Relaxed structures from a DFT study of interstitial H in a stack of monoclinic HfO2(010) between TiN(001) electrodes

They can include metastable forms and reference structures, such as a clean host or a free molecule. Learned potentials proposed many of the starting structures, and made any amorphous part.

A periodic cell (HHf56N60O112Ti60), relaxed in r2SCAN:
289
Lattice="10.59 0 0 3.6134 10.0883 0 0.1023 0.1834 29.9502" pbc="T T T"
Ti 3.275 1.377 0.038
N 10.046 4.466 0.006
Ti 8.011 4.886 0.039
N 5.941 5.292 0.036
Ti 3.873 5.79 0.011
N 12.402 6.144 0.031
Ti 10.377 6.569 0.003
Ti 6.261 7.4 0.034
Ti 8.633 9.084 0.017
N 6.558 9.467 0.03
N 9.396 0.234 0.068
Ti 7.354 0.651 0.064
N 5.29 1.079 0.073
Ti 9.681 2.349 0.082
Ti 5.687 3.164 0.065
Ti 12.052 4.101 0.074
N 10.691 8.655 0.069
Ti 4.459 9.826 0.077
Ti 12.676 8.24 0.171
N 7.353 0.672 2.15
N 3.245 1.498 2.106
Ti 1.19 1.916 2.105
N 9.722 2.36 2.126
Ti 7.667 2.781 2.141
N 5.614 3.189 2.131
Ti 3.564 3.617 2.079
N 1.502 4.022 2.123
Ti 10.042 4.465 2.126
N 7.981 4.876 2.114
Ti 5.927 5.294 2.116
N 3.873 5.707 2.111
Ti 12.4 6.108 2.145
N 10.348 6.554 2.126
Ti 8.289 6.973 2.114
N 6.247 7.381 2.115
Ti 4.205 7.79 2.106
N 12.716 8.23 2.133
N 8.598 9.072 2.135
Ti 6.562 9.479 2.139
N 4.49 9.902 2.128
Ti 9.407 0.273 2.154
Ti 5.29 1.079 2.151
Ti 10.633 8.653 2.185
N 9.406 0.248 4.247
Ti 3.243 1.51 4.244
N 1.184 1.926 4.214
Ti 9.717 2.351 4.229
N 7.661 2.774 4.248
N 3.55 3.608 4.233
Ti 1.5 4.035 4.227
N 10.028 4.454 4.249
N 5.919 5.29 4.247
N 4.178 7.805 4.229
Ti 12.717 8.23 4.239
Ti 4.487 9.904 4.231
Ti 7.345 0.68 4.265
N 5.295 1.089 4.269
Ti 5.6 3.198 4.251
Ti 7.972 4.876 4.252
Ti 3.869 5.701 4.254
N 12.401 6.13 4.254
Ti 10.34 6.548 4.266
N 8.289 6.972 4.254
Ti 6.233 7.383 4.254
N 10.655 8.656 4.254
Ti 8.597 9.068 4.261
N 6.542 9.489 4.252
N 3.232 1.508 6.343
Ti 1.183 1.935 6.307
N 9.706 2.35 6.333
N 1.488 4.033 6.342
Ti 4.179 7.801 6.347
N 12.713 8.236 6.347
Ti 10.649 8.65 6.331
N 4.481 9.911 6.33
Ti 9.408 0.252 6.354
N 7.351 0.673 6.368
Ti 5.292 1.084 6.409
Ti 7.647 2.784 6.353
N 5.592 3.194 6.374
Ti 3.529 3.601 6.371
Ti 10.02 4.444 6.384
N 7.963 4.874 6.365
Ti 5.911 5.291 6.39
N 3.858 5.705 6.365
Ti 12.395 6.14 6.377
N 10.342 6.553 6.353
Ti 8.292 6.981 6.416
N 6.226 7.388 6.356
N 8.597 9.077 6.357
Ti 6.533 9.493 6.378
Ti 7.413 0.654 8.416
Ti 3.163 1.545 8.383
N 1.172 1.936 8.397
Ti 9.716 2.291 8.399
N 7.641 2.78 8.442
Ti 5.577 3.235 8.444
Ti 1.486 3.987 8.391
Ti 7.908 4.833 8.421
Ti 3.854 5.682 8.43
Ti 10.399 6.603 8.383
Ti 6.172 7.35 8.413
N 4.177 7.805 8.427
Ti 12.72 8.299 8.427
N 10.655 8.663 8.436
Ti 8.655 9.1 8.394
Ti 4.428 9.943 8.384
N 3.495 3.576 8.544
N 9.406 0.253 8.566
N 5.313 1.102 8.585
N 9.996 4.442 8.55
N 5.891 5.29 8.647
N 12.407 6.164 8.564
N 8.326 6.996 8.552
N 6.525 9.484 8.555
O 3.299 1.379 10.534
O 9.748 2.261 10.464
O 6.425 7.361 10.544
O 12.697 8.348 10.527
O 4.425 9.999 10.49
O 11.975 4.25 10.557
O 7.947 5.079 10.611
O 3.744 5.421 10.593
O 10.416 6.405 10.649
O 7.422 0.616 10.696
Hf 5.507 1.137 10.712
O 5.331 3.216 10.672
Hf 9.884 4.191 10.727
Hf 8.495 7.12 10.7
O 8.488 9.191 10.719
Hf 6.278 9.476 10.73
Hf 12.51 6.42 10.845
Hf 9.508 0.267 11.064
Hf 3.078 3.306 11.186
Hf 5.776 5.302 11.185
H 10.903 9.624 12.033
O 5.169 6.619 12.548
O 1.766 2.617 12.614
O 4.84 1.345 12.753
O 9.726 4.189 12.797
O 6.295 9.349 12.822
O 9.384 1.365 12.883
O 4.039 4.044 12.863
O 6.734 4.325 12.882
O 12.508 6.168 12.87
O 8.605 6.879 12.851
O 3.349 9.046 12.871
O 11.073 9.263 12.937
Hf 10.799 2.7 13.769
Hf 4.838 8.056 13.768
Hf 5.486 2.999 13.889
Hf 10.023 7.79 13.961
Hf 8.283 5.01 14.114
Hf 3.837 0.188 14.261
Hf 2.931 5.199 14.271
Hf 12.78 9.988 14.292
O 9.999 6.124 14.948
O 10.791 1.071 14.993
O 4.54 6.267 14.991
O 5.456 1.27 15.118
O 8.692 8.812 15.104
O 1.547 3.811 15.161
O 6.877 3.747 15.319
O 9.481 3.705 15.347
O 6.076 8.855 15.334
O 4.254 3.754 15.399
O 11.332 8.722 15.376
O 3.417 8.724 15.475
O 2.827 1.256 15.571
O 7.335 6.238 15.567
O 8.181 1.156 15.673
O 12.62 6.194 15.802
Hf 6.521 0.146 16.401
Hf 10.941 5.086 16.417
Hf 5.632 5.185 16.366
Hf 4.793 10.151 16.45
Hf 2.94 2.889 16.843
Hf 8.231 2.871 16.836
Hf 7.375 7.885 16.808
Hf 12.679 7.894 16.908
O 1.231 1.823 17.509
O 10.928 6.832 17.541
O 5.685 6.885 17.504
O 6.555 1.797 17.585
O 8.807 9.267 17.764
O 9.655 4.243 17.882
O 1.725 4.253 17.926
O 4.367 4.281 17.884
O 7.006 4.279 17.935
O 3.524 9.314 17.938
O 6.184 9.312 17.943
O 11.454 9.301 17.991
O 3.875 1.812 18.265
O 9.159 1.799 18.309
O 8.291 6.842 18.297
O 3.014 6.855 18.368
Hf 5.595 2.9 18.997
Hf 10.87 2.868 19
Hf 4.741 7.917 19.025
Hf 10.012 7.911 18.987
Hf 8.282 5.106 19.438
Hf 7.442 10.185 19.42
Hf 3.006 5.122 19.451
Hf 12.723 10.181 19.451
O 10.846 1.148 20.091
O 5.553 1.155 20.11
O 4.736 6.173 20.096
O 10.003 6.187 20.109
O 1.573 3.749 20.443
O 6.871 3.733 20.464
O 9.507 3.72 20.543
O 5.999 8.809 20.451
O 8.644 8.799 20.517
O 11.285 8.785 20.494
O 4.226 3.74 20.568
O 3.358 8.79 20.558
O 2.913 1.149 20.882
O 7.342 6.19 20.878
O 12.686 6.19 20.936
O 8.199 1.144 20.953
Hf 1.158 0.14 21.588
Hf 5.654 5.128 21.603
Hf 10.936 5.131 21.57
Hf 10.076 10.202 21.606
Hf 2.936 2.84 22.042
Hf 7.351 7.905 21.985
Hf 12.662 7.93 22.024
Hf 8.265 2.846 22.105
O 1.195 1.858 22.679
O 10.965 6.824 22.739
O 5.616 6.875 22.696
O 6.499 1.787 22.819
O 9.641 4.336 23.017
O 3.481 9.392 23.049
O 1.782 4.25 23.089
O 6.977 4.237 23.096
O 4.352 4.274 23.106
O 6.16 9.328 23.061
O 8.765 9.33 23.073
O 11.441 9.299 23.117
O 8.285 6.849 23.42
O 9.302 1.822 23.539
O 3.773 1.817 23.592
O 2.984 6.953 23.579
Hf 10.908 3.043 24.21
Hf 9.972 7.894 24.164
Hf 4.737 8.098 24.163
Hf 5.493 2.888 24.269
Hf 3.027 5.204 24.548
Hf 8.189 5.148 24.598
Hf 7.369 10.06 24.627
Hf 12.642 10.103 24.657
O 5.221 1.238 25.527
O 11.878 4.792 25.456
O 4.739 6.544 25.523
O 0.907 1.831 25.642
O 9.387 3.775 25.619
O 6.808 3.908 25.603
O 9.635 6.344 25.578
O 8.581 8.707 25.585
O 11.172 8.874 25.569
O 5.885 9.064 25.606
O 4.149 3.944 25.72
O 3.319 8.854 25.686
O 7.996 1.341 25.771
Hf 10.018 10.137 26.63
Hf 6.032 5.426 26.912
Hf 10.529 4.86 27.043
Hf 7.911 2.857 27.224
Hf 8.492 7.265 27.238
Hf 4.556 8.116 27.238
Hf 1.155 1.82 27.636
O 8.122 5.06 27.73
O 3.177 1.813 27.809
Hf 3.714 3.74 27.782
O 4.116 5.917 27.849
O 6.428 7.354 27.752
O 9.871 2.802 27.888
O 5.831 3.515 27.894
O 1.636 4.034 27.885
O 10.376 6.645 27.933
O 4.495 9.981 27.938
O 8.897 9.155 27.981
O 7.323 1.081 28.062
N 4.262 7.989 29.755
N 1.27 2.062 29.899
N 7.79 2.973 29.91
N 3.672 3.785 29.899
N 8.4 7.152 29.875

A periodic cell (HHf56N60O112Ti60), relaxed in r2SCAN:
289
Lattice="10.59 0 0 3.6134 10.0883 0 0.1023 0.1834 29.9502" pbc="T T T"
Ti 3.279 1.355 0.035
N 10.051 4.446 0.012
Ti 8.013 4.867 0.037
N 5.946 5.272 0.038
Ti 3.881 5.774 0.008
N 12.407 6.122 0.035
Ti 10.381 6.546 0.003
Ti 6.267 7.378 0.035
Ti 8.639 9.063 0.013
N 6.564 9.447 0.029
N 9.401 0.212 0.073
Ti 7.362 0.63 0.06
N 5.296 1.058 0.077
Ti 9.688 2.33 0.082
Ti 5.692 3.145 0.064
Ti 1.467 4.079 0.075
N 10.697 8.632 0.074
Ti 4.46 9.808 0.076
Ti 12.682 8.216 0.176
N 7.359 0.644 2.149
N 3.249 1.471 2.104
Ti 1.194 1.889 2.104
N 9.728 2.331 2.129
Ti 7.676 2.755 2.143
N 5.621 3.162 2.129
Ti 3.568 3.59 2.083
N 1.508 3.993 2.123
Ti 10.048 4.438 2.131
N 7.987 4.849 2.116
Ti 5.934 5.269 2.122
N 3.879 5.679 2.111
N 10.354 6.527 2.13
Ti 8.295 6.945 2.123
N 6.253 7.354 2.116
Ti 4.209 7.764 2.11
N 12.721 8.202 2.138
N 8.604 9.044 2.134
Ti 6.568 9.449 2.141
N 4.495 9.874 2.129
Ti 9.412 0.244 2.161
Ti 5.296 1.05 2.159
Ti 12.407 6.079 2.15
Ti 10.637 8.624 2.185
N 9.409 0.213 4.249
Ti 3.247 1.475 4.24
N 1.19 1.89 4.218
Ti 9.723 2.317 4.233
Ti 5.609 3.162 4.246
N 3.559 3.569 4.234
Ti 1.506 3.996 4.23
N 4.183 7.769 4.232
Ti 12.719 8.192 4.246
Ti 4.488 9.869 4.235
Ti 7.354 0.643 4.266
N 5.3 1.053 4.266
N 7.667 2.737 4.253
N 10.036 4.417 4.254
Ti 7.979 4.84 4.258
N 5.926 5.251 4.25
Ti 3.875 5.663 4.259
N 12.407 6.092 4.256
Ti 10.347 6.511 4.275
N 8.294 6.936 4.254
Ti 6.237 7.345 4.255
N 10.66 8.622 4.257
Ti 8.604 9.033 4.269
N 6.547 9.453 4.251
Ti 9.41 0.213 6.346
Ti 1.193 1.89 6.316
N 9.713 2.306 6.343
Ti 10.652 8.616 6.34
N 4.484 9.866 6.334
N 7.353 0.632 6.391
Ti 5.304 1.05 6.375
N 3.242 1.46 6.35
Ti 7.651 2.738 6.358
N 5.601 3.145 6.402
Ti 3.546 3.545 6.367
N 1.498 3.985 6.354
Ti 10.025 4.395 6.387
N 7.97 4.827 6.378
Ti 5.919 5.237 6.385
N 3.866 5.654 6.366
Ti 12.402 6.091 6.374
N 10.349 6.51 6.358
Ti 8.295 6.931 6.4
N 6.23 7.34 6.357
Ti 4.183 7.757 6.35
N 12.716 8.192 6.355
N 8.599 9.037 6.365
Ti 6.534 9.448 6.371
Ti 3.218 1.474 8.411
N 1.185 1.881 8.4
Ti 9.721 2.234 8.414
N 7.649 2.731 8.447
Ti 1.508 3.92 8.416
Ti 7.907 4.779 8.444
Ti 3.865 5.626 8.432
Ti 10.401 6.554 8.382
Ti 6.184 7.302 8.412
N 4.181 7.75 8.424
Ti 12.722 8.255 8.443
N 10.651 8.615 8.433
Ti 8.646 9.088 8.406
Ti 4.433 9.897 8.387
N 9.4 0.206 8.547
Ti 7.374 0.622 8.49
Ti 5.584 3.115 8.532
N 3.52 3.516 8.513
N 10.009 4.385 8.548
N 12.411 6.112 8.54
N 8.333 6.948 8.541
N 6.509 9.428 8.525
N 5.318 1.039 8.589
N 5.9 5.226 8.623
O 3.346 1.286 10.524
O 9.758 2.21 10.458
O 12.019 4.166 10.534
O 3.745 5.36 10.529
O 6.438 7.292 10.529
O 12.693 8.285 10.521
O 4.402 9.938 10.479
O 7.456 0.552 10.615
O 7.973 5.025 10.576
O 10.425 6.349 10.619
O 8.439 9.117 10.554
O 5.353 3.108 10.706
Hf 9.916 4.139 10.745
Hf 8.501 7.057 10.739
Hf 6.271 9.424 10.734
Hf 12.525 6.341 10.848
Hf 9.481 0.22 11.101
Hf 5.601 0.96 11.229
Hf 3.169 3.192 11.289
Hf 5.708 5.31 11.254
O 5.012 6.765 12.451
H 6.681 1.896 12.652
O 1.756 2.772 12.679
O 4.249 1.715 12.812
O 9.711 4.232 12.788
O 4.16 4.256 12.795
O 12.499 6.13 12.832
O 8.546 6.844 12.83
O 6.217 9.373 12.8
O 9.422 1.421 12.903
O 6.727 4.543 12.909
O 13.737 9.07 12.891
O 9.311 9.614 12.896
Hf 10.799 2.821 13.811
Hf 5.565 3.042 13.801
Hf 4.763 8.122 13.755
Hf 9.855 8.008 13.942
Hf 8.29 5.112 14.132
Hf 3.907 0.197 14.184
Hf 2.949 5.215 14.25
Hf 9.266 0.1 14.402
O 9.926 6.251 14.949
O 10.858 1.183 15.039
O 5.518 1.303 15.026
O 4.533 6.337 14.958
O 11.336 8.893 15.115
O 1.541 3.882 15.187
O 6.882 3.802 15.321
O 8.664 8.824 15.329
O 6.07 8.882 15.302
O 4.234 3.811 15.383
O 9.494 3.782 15.359
O 3.445 8.824 15.496
O 2.911 1.256 15.629
O 7.303 6.29 15.593
O 8.203 1.245 15.748
O 12.605 6.29 15.741
Hf 5.611 5.237 16.338
Hf 6.5 0.231 16.394
Hf 10.915 5.198 16.372
Hf 1.262 0.109 16.466
Hf 2.948 2.936 16.822
Hf 8.216 2.978 16.847
Hf 7.367 7.939 16.825
Hf 12.697 7.945 16.888
O 1.242 1.878 17.518
O 5.647 6.934 17.5
O 10.922 6.938 17.498
O 6.519 1.881 17.566
O 8.821 9.366 17.844
O 1.714 4.328 17.914
O 4.36 4.337 17.882
O 9.652 4.331 17.877
O 3.544 9.374 17.947
O 11.477 9.367 17.922
O 6.991 4.355 17.952
O 6.196 9.358 17.957
O 3.864 1.882 18.299
O 9.141 1.889 18.327
O 8.291 6.911 18.313
O 2.995 6.919 18.35
Hf 10.876 2.938 18.974
Hf 5.584 2.965 19
Hf 4.741 7.966 19.024
Hf 10.018 7.981 18.977
Hf 3.85 0.154 19.423
Hf 9.123 0.159 19.422
Hf 2.997 5.165 19.431
Hf 8.284 5.169 19.438
O 5.562 1.219 20.124
O 10.851 1.21 20.082
O 4.723 6.225 20.096
O 10.013 6.247 20.099
O 1.575 3.797 20.439
O 6.873 3.784 20.474
O 9.508 3.783 20.547
O 11.297 8.848 20.46
O 6.006 8.856 20.455
O 8.658 8.853 20.546
O 4.221 3.798 20.573
O 3.36 8.847 20.557
O 2.918 1.193 20.9
O 7.338 6.243 20.882
O 12.68 6.24 20.922
O 8.208 1.189 20.954
Hf 1.158 0.191 21.572
Hf 6.47 0.16 21.601
Hf 5.65 5.177 21.596
Hf 10.936 5.178 21.558
Hf 2.937 2.886 22.039
Hf 7.352 7.956 21.986
Hf 12.665 7.975 22.006
Hf 8.266 2.892 22.092
O 1.193 1.904 22.678
O 5.613 6.919 22.698
O 10.962 6.87 22.728
O 6.505 1.825 22.823
O 9.647 4.376 23.024
O 3.482 9.434 23.046
O 1.783 4.296 23.089
O 4.357 4.312 23.111
O 6.976 4.278 23.096
O 11.442 9.335 23.108
O 6.157 9.373 23.068
O 8.766 9.373 23.091
O 8.279 6.885 23.426
O 9.302 1.861 23.54
O 3.771 1.858 23.601
O 2.984 6.99 23.568
Hf 4.734 8.137 24.146
Hf 10.913 3.074 24.198
Hf 9.968 7.924 24.157
Hf 5.498 2.916 24.261
Hf 3.036 5.244 24.543
Hf 8.195 5.171 24.589
Hf 7.371 10.094 24.627
Hf 12.641 10.134 24.641
O 5.224 1.265 25.53
O 11.895 4.823 25.465
O 4.734 6.579 25.523
O 0.92 1.86 25.638
O 9.394 3.795 25.622
O 6.819 3.924 25.601
O 9.64 6.366 25.578
O 8.577 8.73 25.593
O 11.172 8.898 25.561
O 5.885 9.078 25.613
O 4.166 3.985 25.728
O 3.317 8.885 25.678
O 7.989 1.361 25.767
Hf 10.015 10.15 26.626
Hf 6.029 5.425 26.907
Hf 10.543 4.865 27.033
Hf 7.917 2.862 27.218
Hf 8.494 7.267 27.229
Hf 4.571 8.128 27.203
Hf 1.156 1.817 27.626
O 8.118 5.06 27.736
O 3.181 1.804 27.807
Hf 3.719 3.732 27.772
O 6.433 7.352 27.754
O 9.874 2.793 27.889
O 5.835 3.506 27.894
O 1.64 4.021 27.889
O 4.12 5.912 27.854
O 10.377 6.639 27.939
O 4.495 9.976 27.942
O 8.91 9.149 27.988
O 7.336 1.077 28.064
N 4.268 7.972 29.776
N 1.275 2.042 29.901
N 7.795 2.955 29.916
N 3.679 3.768 29.897
N 8.406 7.134 29.885

A periodic cell (Hf56N60O112Ti60), relaxed in r2SCAN:
288
Lattice="10.59 0 0 3.6134 10.0883 0 0.1023 0.1834 29.9502" pbc="T T T"
Ti 3.269 1.353 0.036
N 10.041 4.444 0.009
Ti 8.005 4.866 0.038
N 5.936 5.269 0.036
Ti 3.869 5.769 0.009
N 12.397 6.118 0.033
Ti 10.372 6.544 0.007
Ti 6.256 7.376 0.034
Ti 8.629 9.061 0.015
N 6.553 9.444 0.028
N 9.39 0.209 0.07
Ti 7.351 0.627 0.063
N 5.286 1.055 0.077
Ti 9.678 2.327 0.082
Ti 5.683 3.142 0.065
Ti 12.048 4.075 0.075
N 10.686 8.63 0.072
Ti 4.45 9.805 0.074
Ti 12.671 8.213 0.172
N 3.237 1.467 2.105
Ti 1.183 1.885 2.103
N 9.716 2.328 2.128
Ti 7.662 2.751 2.142
N 5.609 3.158 2.131
Ti 3.557 3.586 2.08
N 1.496 3.99 2.123
Ti 10.037 4.435 2.128
N 7.975 4.846 2.115
Ti 5.921 5.265 2.119
N 3.867 5.675 2.111
Ti 12.395 6.076 2.147
N 10.342 6.523 2.129
Ti 8.282 6.943 2.119
N 6.24 7.351 2.114
Ti 4.197 7.76 2.104
N 12.709 8.2 2.136
N 8.591 9.041 2.134
Ti 6.555 9.447 2.138
N 4.483 9.871 2.127
Ti 9.4 0.241 2.157
N 7.346 0.641 2.151
Ti 5.284 1.047 2.157
Ti 10.626 8.622 2.185
N 9.395 0.209 4.248
Ti 3.233 1.471 4.243
N 1.175 1.887 4.216
Ti 9.709 2.314 4.23
Ti 5.594 3.157 4.25
N 3.544 3.566 4.236
Ti 1.492 3.994 4.229
N 5.911 5.248 4.248
N 4.168 7.765 4.229
Ti 12.706 8.189 4.245
N 6.532 9.449 4.249
Ti 4.474 9.865 4.232
Ti 7.339 0.64 4.269
N 5.285 1.05 4.271
N 7.653 2.734 4.251
N 10.022 4.414 4.252
Ti 7.965 4.835 4.255
Ti 3.861 5.659 4.258
N 12.393 6.089 4.256
Ti 10.333 6.507 4.27
N 8.28 6.932 4.251
Ti 6.221 7.342 4.254
N 10.646 8.618 4.256
Ti 8.588 9.029 4.269
Ti 1.178 1.887 6.313
N 9.697 2.303 6.339
Ti 4.165 7.751 6.35
Ti 10.636 8.608 6.336
N 4.467 9.863 6.328
Ti 9.393 0.209 6.35
N 7.335 0.628 6.387
Ti 5.281 1.041 6.39
N 3.224 1.457 6.35
Ti 7.634 2.736 6.356
N 5.584 3.14 6.399
Ti 3.528 3.544 6.374
N 1.483 3.982 6.351
Ti 10.013 4.394 6.387
N 7.954 4.822 6.371
Ti 5.901 5.232 6.385
N 3.849 5.651 6.365
Ti 12.386 6.088 6.378
N 10.333 6.506 6.354
Ti 8.279 6.926 6.4
N 6.212 7.335 6.35
N 12.699 8.19 6.352
N 8.582 9.03 6.357
Ti 6.515 9.445 6.371
Ti 3.18 1.472 8.404
N 1.166 1.878 8.399
Ti 9.708 2.234 8.406
N 7.634 2.727 8.442
Ti 1.492 3.92 8.411
Ti 7.893 4.774 8.431
Ti 3.85 5.624 8.43
Ti 10.383 6.551 8.38
Ti 6.162 7.287 8.402
N 4.16 7.748 8.426
Ti 12.699 8.255 8.434
N 10.632 8.612 8.435
Ti 8.631 9.057 8.389
Ti 4.401 9.895 8.375
Ti 7.372 0.624 8.46
Ti 5.57 3.13 8.517
N 3.499 3.51 8.536
N 9.995 4.385 8.55
N 8.313 6.936 8.542
N 6.485 9.421 8.522
N 9.377 0.206 8.561
N 5.883 5.218 8.629
N 12.396 6.11 8.551
N 5.304 1.024 8.654
O 3.29 1.275 10.527
O 9.749 2.209 10.467
O 6.406 7.272 10.524
O 12.655 8.299 10.539
O 8.391 9.09 10.534
O 4.367 9.934 10.482
O 12.008 4.17 10.557
O 7.944 5.013 10.593
O 3.746 5.373 10.551
O 10.405 6.349 10.63
O 7.422 0.614 10.664
O 5.348 3.106 10.685
Hf 9.904 4.139 10.726
Hf 8.476 7.035 10.723
Hf 6.218 9.395 10.7
Hf 12.506 6.352 10.827
Hf 5.504 0.898 11.006
Hf 9.454 0.227 11.092
Hf 3.163 3.202 11.249
Hf 5.721 5.276 11.235
O 5.089 6.713 12.505
O 4.485 1.701 12.738
O 1.793 2.674 12.661
O 4.099 4.24 12.815
O 9.733 4.223 12.786
O 12.477 6.192 12.839
O 8.538 6.823 12.838
O 6.267 9.377 12.786
O 9.379 9.586 12.846
O 9.36 1.417 12.916
O 6.731 4.395 12.902
O 13.795 9.073 12.896
Hf 10.831 2.808 13.786
Hf 4.813 8.12 13.756
Hf 5.47 3.114 13.918
Hf 9.9 7.988 13.898
Hf 3.974 0.176 14.141
Hf 8.303 5.096 14.124
Hf 2.93 5.277 14.24
Hf 12.909 10.171 14.401
O 9.933 6.241 14.944
O 10.898 1.174 15.01
O 5.594 1.312 14.977
O 4.542 6.346 14.981
O 1.552 3.901 15.146
O 11.364 8.885 15.112
O 6.883 3.823 15.349
O 8.702 8.834 15.293
O 6.112 8.888 15.292
O 4.245 3.838 15.389
O 9.501 3.774 15.353
O 3.485 8.817 15.503
O 2.976 1.265 15.592
O 7.323 6.298 15.591
O 8.246 1.235 15.763
O 12.608 6.302 15.75
Hf 6.537 0.225 16.389
Hf 10.922 5.201 16.368
Hf 5.636 5.276 16.372
Hf 1.295 0.107 16.452
Hf 2.958 2.928 16.829
Hf 8.233 2.979 16.849
Hf 7.407 7.957 16.816
Hf 12.717 7.956 16.894
O 1.258 1.883 17.492
O 6.525 1.887 17.547
O 10.938 6.943 17.498
O 5.682 6.96 17.51
O 8.846 9.368 17.825
O 1.729 4.327 17.903
O 4.374 4.341 17.878
O 9.667 4.335 17.871
O 3.569 9.386 17.942
O 6.225 9.375 17.946
O 11.496 9.375 17.919
O 7.007 4.361 17.962
O 3.875 1.889 18.298
O 9.153 1.897 18.333
O 3.017 6.924 18.346
O 8.311 6.916 18.307
Hf 10.89 2.943 18.973
Hf 5.603 2.969 19.002
Hf 4.758 7.981 19.031
Hf 10.035 7.982 18.979
Hf 3.866 0.159 19.428
Hf 9.141 0.166 19.427
Hf 3.012 5.172 19.431
Hf 8.3 5.175 19.443
O 5.583 1.219 20.113
O 10.876 1.212 20.071
O 4.738 6.231 20.091
O 10.028 6.252 20.098
O 1.591 3.803 20.43
O 6.023 8.865 20.449
O 6.888 3.787 20.475
O 9.526 3.785 20.539
O 8.673 8.857 20.539
O 11.314 8.853 20.456
O 4.236 3.802 20.568
O 3.376 8.853 20.555
O 2.938 1.199 20.9
O 7.35 6.249 20.879
O 12.695 6.246 20.918
O 8.227 1.192 20.954
Hf 1.173 0.197 21.579
Hf 6.486 0.162 21.604
Hf 5.662 5.183 21.6
Hf 10.951 5.181 21.561
Hf 2.95 2.894 22.041
Hf 7.366 7.96 21.99
Hf 12.679 7.98 22.011
Hf 8.278 2.898 22.095
O 1.202 1.913 22.671
O 5.625 6.925 22.696
O 10.973 6.875 22.724
O 6.514 1.83 22.817
O 9.655 4.379 23.015
O 3.495 9.439 23.045
O 1.791 4.303 23.084
O 4.365 4.317 23.108
O 6.984 4.283 23.095
O 11.454 9.341 23.105
O 6.168 9.378 23.063
O 8.778 9.374 23.084
O 8.289 6.885 23.422
O 9.309 1.865 23.539
O 3.777 1.862 23.598
O 2.993 6.992 23.565
Hf 10.919 3.081 24.203
Hf 9.977 7.925 24.159
Hf 4.743 8.143 24.156
Hf 5.503 2.919 24.263
Hf 3.042 5.248 24.549
Hf 8.197 5.175 24.595
Hf 7.376 10.096 24.631
Hf 12.651 10.14 24.648
O 5.231 1.266 25.528
O 11.896 4.82 25.462
O 4.73 6.578 25.523
O 0.908 1.854 25.634
O 9.398 3.799 25.616
O 6.821 3.922 25.6
O 9.641 6.369 25.576
O 8.583 8.731 25.587
O 11.179 8.899 25.558
O 5.893 9.086 25.607
O 4.169 3.981 25.723
O 3.323 8.884 25.678
O 7.996 1.362 25.77
Hf 10.018 10.148 26.627
Hf 6.028 5.424 26.907
Hf 10.539 4.864 27.038
Hf 7.912 2.862 27.225
Hf 8.491 7.269 27.234
Hf 4.556 8.115 27.227
Hf 1.149 1.813 27.627
O 8.114 5.06 27.732
O 3.174 1.801 27.798
Hf 3.714 3.728 27.776
O 4.114 5.907 27.848
O 6.426 7.351 27.75
O 9.869 2.794 27.885
O 5.83 3.506 27.891
O 1.634 4.019 27.885
O 10.372 6.64 27.937
O 4.488 9.974 27.938
O 8.905 9.152 27.983
O 7.329 1.076 28.064
N 4.257 7.968 29.758
N 1.265 2.039 29.897
N 7.786 2.953 29.912
N 3.669 3.763 29.895
N 8.395 7.132 29.879
